Relaxed structures from a DFT study of one Cl2 molecule in densified amorphous SiO2

They can include metastable forms, forms that only their symmetry keeps from distorting, and reference structures, such as a clean host or a free molecule. Many lattices were held, and may come from another functional. Learned potentials proposed many of the starting structures, and made any amorphous part.

A cell of the film with one added Cl2 (2 Cl, 80 O and 40 Si atoms), relaxed in r2SCAN+rVV10:
122
Lattice="11.6422 0.1301 0.0149 0.13 11.452 -0.1312 0.0149 -0.1336 11.8548" pbc="T T T"
O 8.386 1.861 0.011
Si 2.723 4.338 -0.012
O 10.071 4.625 0.036
Si 9.215 5.984 0.249
O 0.313 7.14 0.238
Si 2.773 1.517 0.3
Si 11.314 3.622 0.304
O 7.636 5.714 0.417
O 10.298 11.429 0.446
O 4.035 0.567 0.611
O 3.096 5.751 0.691
Si 5.655 11.478 0.743
O 3.182 3.011 0.818
Si 3.573 7.284 0.927
Si 6.675 4.545 1.025
O 5.189 7.403 1.012
O 1.496 0.97 1.112
Si 6.295 8.57 1.218
Si 7.826 1.912 1.527
O 5.596 10.03 1.5
O 9.736 6.758 1.573
O 6.446 1.08 1.684
Si 11.327 7.044 1.742
O 7.623 3.476 1.794
O 11.282 3.289 1.892
Si 10.1 11.52 2.036
O 5.692 4.93 2.266
O 2.973 7.851 2.326
O 0.364 5.607 2.375
O 2.286 10.361 2.388
Si 1.32 0.27 2.54
O 9.006 1.347 2.477
O 7.207 8.115 2.467
O 9.366 10.247 2.696
O 11.537 8.229 2.794
O 11.416 0.097 2.852
Si 11.415 4.404 3.077
Si 2.777 9.13 3.303
O 1.812 1.284 3.702
Si 5.858 4.391 3.803
O 9.985 4.628 3.783
O 5.716 2.78 4.013
Si 7.582 7.934 4.027
O 4.136 9.609 4.036
O 0.954 3.801 4.053
O 8.767 6.851 4.242
Si 9.362 10.202 4.326
O 7.329 4.731 4.361
Si 0.157 8.287 4.376
O 1.681 8.826 4.463
O 10.978 2.089 4.567
Si 0.922 2.295 4.609
O 4.666 5.076 4.638
Si 8.81 5.282 4.673
O 8.048 9.351 4.668
O 5.4 0.312 4.903
O 6.328 7.521 4.936
O 10.699 9.485 4.887
O 9.097 0.238 5.067
Si 5.407 1.884 5.319
O 11.692 7.073 5.308
Si 4.539 10.577 5.269
O 2.252 5.563 5.62
Si 10.158 1.284 5.693
Si 3.82 5.75 5.816
O 3.97 2.294 5.933
O 4.007 7.366 5.861
O 3.226 11.293 5.921
O 1.482 2.162 6.101
O 9.092 4.941 6.24
Si 5.455 8.005 6.208
O 5.316 9.614 6.335
O 11.321 0.456 6.445
Si 1.012 6.233 6.401
Si 2.813 1.369 6.565
O 6.395 2.149 6.555
O 9.418 2.339 6.647
Cl 8.694 8.139 6.895
O 0.32 5.001 7.166
O 4.33 5.209 7.274
Si 9.119 3.767 7.364
O 1.479 7.298 7.529
O 5.909 7.293 7.61
O 0.482 9.666 7.649
Si 11.324 11.177 7.737
O 9.716 10.838 7.762
Si 6.731 2.307 8.127
O 2.725 1.313 8.162
O 7.732 3.576 8.166
Si 5.008 6.179 8.396
O 7.39 0.892 8.539
Si 1.177 8.53 8.528
O 10.172 4.019 8.56
Cl 8.914 7.166 8.593
Si 11.703 4.515 8.652
Si 8.56 11.2 8.839
O 0.292 0.551 8.96
O 0.999 3.126 9.003
Si 1.523 1.603 9.21
O 5.533 2.666 9.182
O 2.542 9.12 9.187
O 3.88 6.932 9.271
O 7.697 9.905 9.321
O 5.802 5.259 9.456
O 0.148 8.119 9.723
O 0.234 5.541 9.76
Si 3.712 8.357 10.007
O 5.131 9.142 9.955
O 9.446 0.323 10.063
Si 5.202 3.924 10.168
O 3.595 4.104 10.44
Si 6.589 9.651 10.472
O 2.27 1.406 10.63
Si 11.348 6.965 10.597
O 9.731 6.793 10.869
O 6.374 11.106 11.159
O 10.988 2.14 11.32
Si 9.793 1.046 11.41
O 3.178 8.095 11.519
O 5.901 3.761 11.63
O 1.12 3.997 11.718
O 7.109 8.628 11.651

A cell of the film with one added Cl2 (2 Cl, 80 O and 40 Si atoms), relaxed in r2SCAN+rVV10:
122
Lattice="11.6422 0.1301 0.0149 0.13 11.452 -0.1312 0.0149 -0.1336 11.8548" pbc="T T T"
Si 2.777 4.271 -0.021
O 7.175 8.715 -0.043
Si 9.226 6.019 0.095
O 0.278 7.238 0.168
Si 2.762 1.472 0.322
Si 11.316 3.627 0.263
O 7.661 5.68 0.337
O 10.451 11.389 0.605
O 3.964 0.464 0.693
O 3.188 5.676 0.681
O 3.229 2.952 0.824
Si 5.61 11.419 0.768
Si 3.635 7.215 0.937
Si 6.767 4.476 0.983
O 1.429 1.005 1.103
O 5.235 7.374 1.185
O 9.703 6.808 1.436
Si 6.346 8.551 1.36
Si 7.84 1.819 1.465
O 6.397 1.1 1.604
O 5.641 10.012 1.592
O 7.779 3.408 1.657
Si 11.287 7.084 1.662
O 11.177 3.308 1.849
O 0.32 5.618 2.241
O 2.888 7.805 2.247
Si 10.1 11.489 2.163
O 5.805 4.745 2.274
O 2.075 10.301 2.255
Si 1.262 0.289 2.531
O 8.92 1.252 2.523
O 7.29 8.149 2.6
O 11.483 8.194 2.803
O 9.43 10.187 2.832
O 11.387 0.192 3.022
Si 11.402 4.435 3.003
Si 2.673 9.117 3.164
O 1.854 1.292 3.662
Si 5.98 4.208 3.812
O 10.028 4.692 3.8
O 4.024 9.728 3.791
O 1.006 3.819 3.885
O 5.999 2.599 4.114
Si 7.64 7.975 4.165
O 7.39 4.742 4.381
O 8.812 6.892 4.432
Si 0.184 8.205 4.377
O 1.691 8.786 4.411
Si 0.998 2.358 4.55
Si 9.459 10.169 4.462
O 11.05 2.175 4.638
O 4.679 4.747 4.596
Si 8.863 5.296 4.733
O 8.129 9.36 4.856
O 5.375 0.169 4.965
O 6.329 7.574 4.973
O 10.765 9.387 5.003
Si 4.319 10.545 5.147
O 9.239 0.23 5.152
O 0.16 6.827 5.242
Si 5.577 1.723 5.415
O 3.949 7.037 5.615
O 2.245 5.247 5.683
Si 10.279 1.315 5.755
Si 3.824 5.434 5.756
O 3.076 11.38 5.773
O 4.165 2.248 6.011
O 1.628 2.334 6.021
Si 5.232 7.861 6.102
O 4.704 9.369 6.189
O 9.156 4.945 6.29
Si 1.082 6.118 6.386
O 11.456 0.497 6.495
Si 2.87 1.435 6.523
O 6.595 1.872 6.657
O 9.524 2.344 6.724
Cl 7.002 10.375 7.026
O 0.283 4.996 7.209
O 4.378 5.03 7.24
Si 9.171 3.771 7.412
O 1.609 7.236 7.441
O 5.768 7.234 7.518
O 0.702 9.659 7.575
Si 11.473 11.124 7.742
O 9.872 10.727 7.806
O 2.763 1.338 8.121
O 7.74 3.597 8.124
Cl 5.495 11.14 8.085
Si 6.904 2.212 8.222
Si 4.994 6.052 8.347
Si 1.322 8.472 8.449
O 10.174 4.049 8.647
Si 0.081 4.372 8.682
O 7.823 1.031 8.853
O 0.404 0.49 8.986
O 1.012 3.094 9.014
Si 8.788 11.111 8.974
Si 1.586 1.585 9.211
O 5.642 2.569 9.21
O 3.858 6.763 9.247
O 2.689 9.014 9.161
O 5.837 5.182 9.413
O 0.203 8.09 9.576
O 7.916 9.852 9.572
O 0.315 5.534 9.784
Si 3.832 8.201 9.983
O 5.329 8.839 9.969
O 9.783 0.024 10.189
Si 5.26 3.846 10.151
O 3.649 4.013 10.427
Si 11.356 6.993 10.514
O 2.346 1.365 10.622
Si 6.687 9.532 10.574
O 9.724 6.814 10.681
O 6.253 10.979 11.165
O 11.008 2.116 11.321
Si 9.935 0.91 11.476
O 3.303 7.999 11.499
O 5.951 3.703 11.613
O 1.168 3.942 11.727
O 8.46 1.478 11.833
O 10.143 4.541 11.772

A cell of the film with one added Cl2 (2 Cl, 80 O and 40 Si atoms), relaxed in r2SCAN+rVV10:
122
Lattice="11.6234 0.0906 0.259 0.0904 11.5433 0.0613 0.2577 0.0602 11.6599" pbc="T T T"
O 2.175 9.175 0.097
Si 0.682 8.508 0.213
O 11.221 9.796 0.374
O 5.492 3.908 0.68
O 4.145 6.856 0.797
O 1.091 3.182 0.984
O 9.693 5.77 1.024
O 8.359 1.227 1.217
Si 3.629 0.417 1.295
O 6.851 9.169 1.333
O 4.866 1.46 1.444
O 0.54 7.513 1.464
Si 4.895 3.023 1.899
O 2.335 1.042 2.046
O 4.106 10.529 1.96
Si 1.94 2.607 2.236
O 9.651 3.326 2.263
O 3.36 3.42 2.279
Si 9.31 4.924 2.351
Si 4.175 6.805 2.429
Si 9.127 1.821 2.514
O 7.721 5.078 2.574
O 9.112 9.821 2.569
Si 7.481 9.649 2.746
O 10.298 0.701 2.79
O 2.644 6.422 2.833
Si 1.417 7.485 2.827
O 2.006 8.988 2.877
O 5.272 5.828 3.067
O 4.471 8.27 3.085
Si 3.493 9.561 3.078
O 5.825 3.323 3.193
O 6.917 11.057 3.407
Si 6.443 4.8 3.512
Si 10.034 10.783 3.511
O 1.05 2.703 3.565
O 10.118 5.57 3.578
O 8.093 1.789 3.792
O 7.101 8.503 3.828
O 0.484 7.091 4.045
O 11.325 10.111 4.172
O 3.359 10.457 4.398
Si 7.639 0.386 4.494
Si 10.76 6.463 4.749
O 9.094 11.098 4.796
Si 0.887 2.071 5.049
O 6.946 4.945 5.034
O 0.767 0.46 5.069
O 9.754 7.625 5.255
Si 6.48 8.652 5.307
Si 0.242 10.527 5.367
O 5.512 9.905 5.573
O 4.322 0.833 5.735
Si 4.183 10.791 5.728
O 5.716 7.304 5.758
O 2.208 2.458 5.878
O 1.222 9.351 5.853
O 7.007 0.459 5.964
O 11.226 2.865 5.965
O 11.101 5.496 5.984
O 7.717 8.878 6.318
O 4.565 3.331 6.422
O 8.957 3.967 6.447
O 3.275 7.865 6.387
Si 3.604 2.039 6.528
Si 7.684 4.956 6.477
Si 8.898 7.819 6.614
Si 10.555 4.145 6.674
O 10.798 10.732 6.822
Si 2.346 9.055 6.943
O 8.253 6.39 6.989
Si 4.668 7.316 6.993
O 3.296 10.374 7.027
O 4.335 5.818 7.415
Si 7.129 0.097 7.545
Si 4.993 4.374 7.581
O 6.593 4.512 7.57
O 9.752 8.495 7.807
Si 9.973 10.098 8.046
O 3.358 1.588 8.085
O 8.548 10.865 8.089
O 7.019 1.599 8.173
O 10.926 4.332 8.23
O 5.262 8.222 8.204
O 5.994 10.761 8.219
Cl 0.355 1.499 8.342
Cl 10.012 1.719 8.439
O 1.765 8.612 8.374
O 0.988 6.078 8.628
O 4.375 3.795 8.951
Si 5.476 9.529 9.153
Si 3.866 2.338 9.433
Si 1.701 7.328 9.354
O 10.784 10.228 9.428
Si 11.43 5.204 9.477
Si 6.728 1.98 9.721
O 4.026 9.92 9.758
O 6.954 3.532 10.031
O 3.192 7.065 9.952
O 5.177 1.61 10.062
O 10.132 5.962 10.094
O 1.458 10.991 10.141
O 6.557 9.2 10.344
O 0.516 4.198 10.359
O 5.354 5.682 10.445
O 7.806 1.139 10.525
O 2.653 2.582 10.46
O 0.7 7.652 10.571
Si 11.487 10.863 10.735
Si 2.876 10.45 10.756
O 10.493 0.601 11.141
Si 6.46 4.667 11.056
Si 3.943 6.167 11.08
Si 1.831 3.782 11.196
Si 9.163 6.314 11.344
O 8.712 7.876 11.306
O 3.459 0.16 11.443
O 2.873 5.001 11.423
O 7.784 5.49 11.373
O 8.667 10.468 11.436
Si 8.897 0.496 11.495
Si 7.732 9.16 11.48

A cell of the film with one added Cl2 (2 Cl, 80 O and 40 Si atoms), relaxed in r2SCAN+rVV10:
122
Lattice="11.6234 0.0906 0.259 0.0904 11.5433 0.0613 0.2577 0.0602 11.6599" pbc="T T T"
Si 0.641 8.631 0.18
O 11.25 9.976 0.318
O 5.405 3.932 0.709
O 4.171 6.915 0.723
O 8.446 1.271 1.145
O 1.048 3.188 1.06
O 9.631 5.804 1.054
Si 3.595 0.422 1.276
O 6.87 9.252 1.291
O 4.823 1.468 1.467
O 0.458 7.678 1.458
Si 4.836 3.027 1.928
O 4.068 10.522 1.912
O 2.289 1.019 2.031
Si 1.89 2.571 2.298
O 3.301 3.401 2.336
O 9.69 3.359 2.261
Si 9.267 4.935 2.37
Si 4.175 6.842 2.352
Si 9.178 1.842 2.473
O 9.116 9.864 2.519
O 7.674 5.023 2.574
O 2.611 6.478 2.633
Si 7.491 9.697 2.716
O 10.343 0.713 2.76
Si 1.377 7.521 2.784
O 2.005 9.005 2.921
O 5.235 5.834 3.029
O 4.473 8.28 3.057
Si 3.499 9.575 3.071
O 5.76 3.323 3.226
O 6.928 11.091 3.401
Si 6.395 4.797 3.522
Si 10.055 10.795 3.47
O 10.013 5.614 3.614
O 8.123 1.812 3.731
O 1.03 2.617 3.655
O 7.128 8.531 3.785
O 0.494 6.979 3.993
O 11.306 10.025 4.104
O 3.428 10.489 4.383
Si 7.673 0.424 4.467
Si 10.766 6.406 4.788
O 9.128 11.131 4.759
Cl 2.755 5.007 4.927
O 0.752 0.326 5.024
O 6.923 4.927 5.042
Si 0.89 1.924 5.12
Si 6.533 8.657 5.278
Si 0.256 10.385 5.303
O 9.89 7.62 5.398
O 5.561 9.895 5.579
O 5.777 7.31 5.73
Si 4.22 10.756 5.749
O 1.276 9.226 5.754
O 7.063 0.532 5.941
O 4.409 0.776 5.851
O 2.212 2.196 5.978
O 11.032 5.347 5.967
O 11.247 2.682 6.127
O 7.775 8.865 6.282
O 8.95 3.856 6.432
O 3.357 7.802 6.428
O 4.556 3.269 6.505
Si 7.702 4.883 6.469
Si 3.637 1.946 6.645
Si 10.539 4.005 6.72
Cl 1.998 5.088 6.748
Si 8.909 7.787 6.673
O 10.822 10.577 6.76
Si 2.36 8.966 6.903
O 8.268 6.332 6.973
Si 4.784 7.318 7.012
O 3.284 10.303 7.005
Si 7.167 0.206 7.53
O 4.591 5.831 7.509
Si 5.06 4.316 7.631
O 6.665 4.377 7.58
O 9.634 8.513 7.929
Si 9.964 10.118 8.03
O 8.655 11.074 8.055
O 3.417 1.524 8.208
O 6.927 1.684 8.164
O 5.351 8.266 8.197
O 6.078 10.795 8.19
O 10.846 4.155 8.309
O 1.678 8.524 8.294
O 0.806 6.033 8.757
O 4.397 3.776 8.995
Si 5.535 9.585 9.129
Si 1.583 7.317 9.364
O 10.836 10.289 9.364
Si 3.89 2.334 9.527
Si 11.298 5.077 9.559
Si 6.748 2.054 9.729
O 4.066 9.96 9.714
O 3.09 7.047 9.923
O 1.499 11.091 10.006
O 6.981 3.597 10.104
O 9.99 5.84 10.134
O 5.227 1.659 10.172
O 6.608 9.272 10.325
O 7.898 1.216 10.426
O 0.445 4.113 10.431
O 5.27 5.664 10.426
O 2.671 2.622 10.543
O 0.608 7.748 10.566
Si 11.537 10.979 10.633
Si 2.889 10.509 10.673
O 10.535 0.737 10.955
Si 6.39 4.71 11.102
Si 3.876 6.184 11.06
Si 1.791 3.783 11.268
O 8.748 7.929 11.298
O 3.453 0.201 11.406
Si 8.967 0.569 11.404
Si 9.082 6.34 11.384
O 8.733 10.535 11.386
O 2.782 5.054 11.472
O 7.646 5.62 11.471
Si 7.784 9.233 11.454
O 2.411 9.304 11.674

A cell of the film with one added Cl2 (2 Cl, 80 O and 40 Si atoms), relaxed in r2SCAN+rVV10:
122
Lattice="11.6234 0.0906 0.259 0.0904 11.5433 0.0613 0.2577 0.0602 11.6599" pbc="T T T"
O 2.134 9.267 0.097
Si 0.672 8.539 0.216
O 11.174 9.787 0.319
O 5.499 3.975 0.7
O 4.313 6.989 0.795
O 9.747 5.663 0.982
O 1.258 3.44 1.081
O 8.308 1.123 1.174
Si 3.579 0.525 1.328
O 6.802 8.969 1.41
O 4.844 1.545 1.47
O 0.528 7.585 1.499
Si 4.948 3.103 1.952
O 4.043 10.618 1.961
O 2.326 1.195 2.115
Si 2.007 2.77 2.352
O 9.391 3.294 2.391
Si 9.297 4.923 2.357
Si 4.244 6.897 2.43
Si 8.986 1.738 2.514
O 3.455 3.51 2.472
O 7.752 5.322 2.603
O 9.086 9.718 2.603
O 10.196 0.653 2.805
O 2.697 6.495 2.751
Si 1.439 7.516 2.841
Si 7.459 9.501 2.791
O 2.007 9.028 2.938
O 5.291 5.909 3.144
O 4.489 8.362 3.109
Si 3.487 9.634 3.096
O 5.96 3.42 3.179
O 6.862 10.902 3.442
Si 6.51 4.914 3.548
O 10.239 5.489 3.528
Si 9.989 10.721 3.527
O 1.018 2.844 3.621
O 7.957 1.645 3.783
O 7.094 8.375 3.897
O 0.543 7.032 4.066
O 11.318 10.116 4.186
O 3.38 10.534 4.415
Si 7.577 0.252 4.521
Si 10.806 6.386 4.733
O 9.046 10.99 4.819
O 0.838 0.494 4.967
Si 0.896 2.104 5.065
O 7.07 4.955 5.068
O 9.744 7.53 5.173
Si 0.273 10.595 5.343
Si 6.458 8.608 5.359
O 5.495 9.869 5.61
Si 4.212 10.827 5.748
O 4.369 0.868 5.777
O 5.693 7.274 5.84
O 2.235 2.489 5.858
O 1.209 9.415 5.906
O 6.994 0.373 6.005
O 11.098 5.419 5.989
O 11.232 2.764 6.107
O 7.719 8.852 6.334
O 3.237 7.903 6.4
Si 3.616 2.075 6.542
O 4.584 3.366 6.452
Si 8.935 7.812 6.547
Si 7.734 4.964 6.552
O 8.989 3.94 6.659
Si 10.605 4.095 6.776
O 10.842 10.928 6.796
O 8.329 6.399 7.032
Si 4.606 7.328 7.038
Si 2.357 9.126 6.975
O 3.318 10.431 7.042
O 4.261 5.831 7.453
Si 4.983 4.415 7.614
O 6.58 4.594 7.609
O 9.852 8.566 7.629
Si 7.25 11.628 7.656
Si 10.041 10.15 7.958
O 3.292 1.658 8.086
O 8.659 10.98 8.122
O 6.931 1.584 8.188
O 11.123 4.269 8.302
O 5.16 8.242 8.256
O 6.087 10.689 8.297
O 0.976 6.297 8.46
O 1.874 8.742 8.459
O 4.377 3.833 8.988
Si 5.437 9.523 9.223
O 10.909 10.085 9.304
Si 3.782 2.396 9.437
Si 11.548 5.353 9.429
Si 1.755 7.402 9.353
Si 6.595 1.891 9.739
O 4.021 10.047 9.818
O 10.201 6.037 10.038
O 3.227 7.069 9.979
O 5.038 1.597 10.07
O 6.906 3.431 10.069
O 1.388 11.098 10.128
O 0.834 4.663 10.37
O 5.471 5.748 10.421
O 6.456 9.072 10.426
O 2.601 2.7 10.482
O 7.509 0.891 10.564
Cl 9.611 3.079 10.63
O 0.756 7.649 10.59
Si 11.433 10.797 10.642
Si 2.813 10.562 10.765
O 10.239 0.398 10.858
Si 6.488 4.646 11.045
Si 4.092 6.266 11.099
Si 1.986 3.988 11.258
O 7.866 5.383 11.31
Si 9.216 6.249 11.313
O 8.68 7.779 11.328
Si 8.725 0.351 11.45
O 3.326 0.279 11.499
Si 7.645 9.007 11.542
O 8.553 10.319 11.525
O 3.153 5.047 11.563
Cl 11.155 2.667 11.785

A cell of the film with one added Cl2 (2 Cl, 80 O and 40 Si atoms), relaxed in r2SCAN+rVV10:
122
Lattice="11.6234 0.0906 0.259 0.0904 11.5433 0.0613 0.2577 0.0602 11.6599" pbc="T T T"
Si 0.598 8.62 0.116
O 11.199 9.965 0.352
O 5.542 3.871 0.64
O 1.602 2.538 0.696
Cl 10.594 3.089 0.66
O 4.101 6.597 0.848
O 8.251 1.368 1.23
O 9.341 6.053 1.233
O 0.4 7.592 1.333
Si 3.812 0.284 1.37
O 5.02 1.377 1.438
O 6.953 9.027 1.36
Cl 11.511 4.555 1.661
Si 4.994 2.958 1.863
O 4.274 10.339 1.911
Si 2.131 2.36 2.217
O 2.623 0.818 2.339
O 3.46 3.302 2.307
Si 3.976 6.608 2.475
Si 8.828 1.975 2.641
Si 8.867 5.236 2.555
O 7.285 5.545 2.611
O 9.138 9.905 2.6
O 8.972 3.595 2.69
O 2.39 6.346 2.714
Si 1.263 7.507 2.699
O 1.975 8.955 2.732
Si 7.529 9.572 2.771
O 10.087 0.917 2.915
Si 3.498 9.421 2.99
O 5.921 3.31 3.142
O 4.379 8.071 3.064
O 1.094 2.559 3.447
O 4.84 5.602 3.377
O 6.854 10.939 3.408
Si 6.241 4.834 3.615
Si 9.974 10.933 3.566
O 9.641 5.857 3.825
O 7.806 1.714 3.877
O 0.301 7.12 3.891
O 7.189 8.441 3.89
O 11.337 10.318 4.144
O 3.331 10.287 4.317
Si 7.498 0.282 4.532
Si 10.65 6.576 4.85
O 9.005 11.088 4.858
Si 0.982 2.075 5.006
O 6.952 4.898 5.061
O 0.908 0.469 5.179
Si 6.515 8.625 5.347
O 4.303 0.808 5.371
Si 0.287 10.565 5.373
O 9.933 7.848 5.533
O 5.494 9.846 5.522
Si 4.174 10.759 5.586
O 2.324 2.553 5.764
O 5.779 7.274 5.829
O 1.206 9.321 5.83
O 6.864 0.37 5.99
O 11.331 2.86 5.975
O 11.114 5.494 5.959
O 4.725 3.347 6.231
Si 3.762 2.042 6.27
O 3.307 7.855 6.339
O 7.693 8.913 6.415
O 9.009 3.957 6.45
Si 7.748 4.971 6.471
Si 10.61 4.127 6.674
Si 8.908 7.913 6.773
O 10.823 10.76 6.809
Si 2.381 9.053 6.886
O 3.309 10.395 6.919
O 8.345 6.41 6.974
Si 4.669 7.299 7.011
O 4.333 5.783 7.384
Si 5.063 4.357 7.465
Si 7.112 0.136 7.565
O 6.649 4.576 7.571
O 3.692 1.44 7.779
O 9.65 8.636 8.016
O 6.945 1.657 8.113
Si 9.985 10.24 8.075
O 8.634 11.114 8.087
O 10.927 4.22 8.264
O 5.184 8.214 8.263
O 1.868 8.602 8.348
O 6.064 10.719 8.263
O 0.87 6.135 8.583
O 4.462 3.691 8.793
Si 3.993 2.192 9.169
Si 5.451 9.54 9.19
Si 1.633 7.342 9.338
O 10.837 10.46 9.411
Si 11.487 5.115 9.494
Si 6.746 2.002 9.675
O 4.003 10.029 9.743
O 5.215 1.556 10.028
O 2.64 2.336 9.989
O 6.972 3.544 9.995
O 3.027 6.921 10.077
O 0.816 4.126 10.192
O 1.461 11.213 10.157
O 10.246 5.79 10.32
O 7.855 1.178 10.448
O 5.338 5.663 10.377
O 0.571 7.818 10.45
O 6.509 9.222 10.408
Si 11.495 11.059 10.743
Si 2.856 10.562 10.752
Si 2.061 3.459 10.986
Si 6.458 4.673 11.007
Si 3.919 5.999 11.077
O 8.755 7.936 11.13
O 10.43 0.753 11.151
O 7.755 5.546 11.276
O 3.09 4.643 11.354
Si 9.128 6.364 11.365
Si 8.838 0.578 11.54
Si 7.75 9.172 11.477
O 8.615 10.541 11.513
O 3.478 0.174 11.55
O 2.368 9.294 11.66

A cell of the film with one added Cl2 (2 Cl, 80 O and 40 Si atoms), relaxed in r2SCAN+rVV10:
122
Lattice="11.6575 -0.2439 0.1905 -0.2482 11.7845 -0.1265 0.1936 -0.1264 11.6049" pbc="T T T"
O 1.309 5.787 0.143
Si 1.565 10.899 0.1
O 7.23 7.922 0.198
Si 7.024 6.309 0.316
O 4.513 2.862 0.433
Si 10.611 9.112 0.399
O 5.01 9.424 0.366
O 2.375 9.62 0.595
O 5.649 0.606 0.907
O 8.152 5.349 0.939
O 3.529 7.413 0.933
Si 9.7 4.988 1.038
Si 4.238 5.99 1.02
O 11.446 7.876 1.049
Si 3.702 8.976 1.19
O 10.06 3.427 1.321
O 1.858 0.222 1.389
O 5.802 6.101 1.38
Si 5.134 1.968 1.623
O 9.639 9.683 1.566
Si 1.62 5.386 1.689
O 0.953 3.947 1.956
O 3.209 5.166 1.975
O 10.22 5.907 2.273
O 11.498 1.357 2.367
O 6.373 2.702 2.385
Si 11.215 2.936 2.362
Si 11.278 7.117 2.473
O 1.002 6.573 2.62
Si 0.907 0.484 2.662
O 4.009 1.714 2.745
O 3.763 9.277 2.79
O -0.16 10.957 2.972
Cl 6.626 8.997 3.093
Si 10.195 9.769 3.105
Cl 7.794 7.46 3.492
O 10.752 8.271 3.498
O 10.661 3.343 3.804
O 1.857 0.844 3.918
Si 6.551 3.354 3.862
O 5.612 4.657 3.929
O 9.039 10.385 4.039
O 4.512 7.084 4.083
Si 3.347 1.41 4.189
O 8.103 3.708 4.163
Si 3.65 8.456 4.185
O 9.086 1.256 4.325
O 2.088 8.078 4.445
Si 9.385 2.824 4.617
O 6.991 -0.17 4.946
Si 4.957 5.762 4.905
Si 8.62 -0.16 4.965
O 4.362 0.422 5.006
O 6.128 2.328 5.044
O 3.159 2.714 5.105
O 4.214 9.368 5.411
O 3.578 5.184 5.538
Si 5.847 0.821 5.556
O 0.956 4.057 5.633
Si 1.149 7.855 5.734
O 11.342 6.924 5.761
Si 2.57 3.965 5.915
O 6.129 6.175 5.955
O 9.894 3.033 6.127
O 8.846 6.063 6.211
O 8.914 11.524 6.34
O 0.985 9.331 6.376
Si 11.299 3.541 6.779
O 1.939 6.924 6.813
Si 10.309 6.323 6.876
Si 4.823 9.289 6.908
O 6.435 9.439 6.948
Si 7.389 6.122 6.959
O 5.941 0.801 7.179
O 2.669 3.787 7.514
O 10.919 4.952 7.461
O 4.405 7.826 7.5
O 11.655 2.403 7.846
O 7.159 4.821 7.888
O 7.539 7.394 7.932
Si 1.265 9.749 7.91
O 4.352 10.511 7.863
O 1.715 11.278 7.898
Si 9.068 11.44 7.927
Si 2.945 7.339 8.025
O 10.152 7.293 8.167
Si 7.286 8.941 8.248
O 8.552 9.96 8.397
O 10.853 -0.032 8.467
Si 5.164 0.182 8.464
O 2.331 8.726 8.617
O 8.476 0.88 8.727
O 3.863 1.103 8.778
Si 2.469 4.482 8.944
O 3.098 6.006 8.922
O 11.57 9.313 8.935
Si 11.455 1.368 9.056
Si 2.46 0.449 9.228
Si 7.111 4.354 9.424
O 0.932 4.629 9.437
Si 10.907 7.941 9.429
O 1.242 1.446 9.554
O 6.429 8.931 9.624
O 5.797 3.444 9.713
O 8.402 3.425 9.684
O 6.033 0.085 9.832
O 0.396 7.159 9.757
Si 8.803 1.894 9.967
O 3.162 3.459 9.98
O 10.409 1.885 10.185
O 7.064 5.645 10.398
O 2.507 11.35 10.414
Si 0.447 5.733 10.518
Si 4.558 3.654 10.733
O 10.006 8.404 10.71
O 7.943 1.34 11.219
O 4.478 5.199 11.17
O 10.604 5.223 11.236
Si 6.628 9.094 11.226
Si 6.831 0.159 11.26
O 0.22 10.368 11.392
O 7.353 10.536 11.419
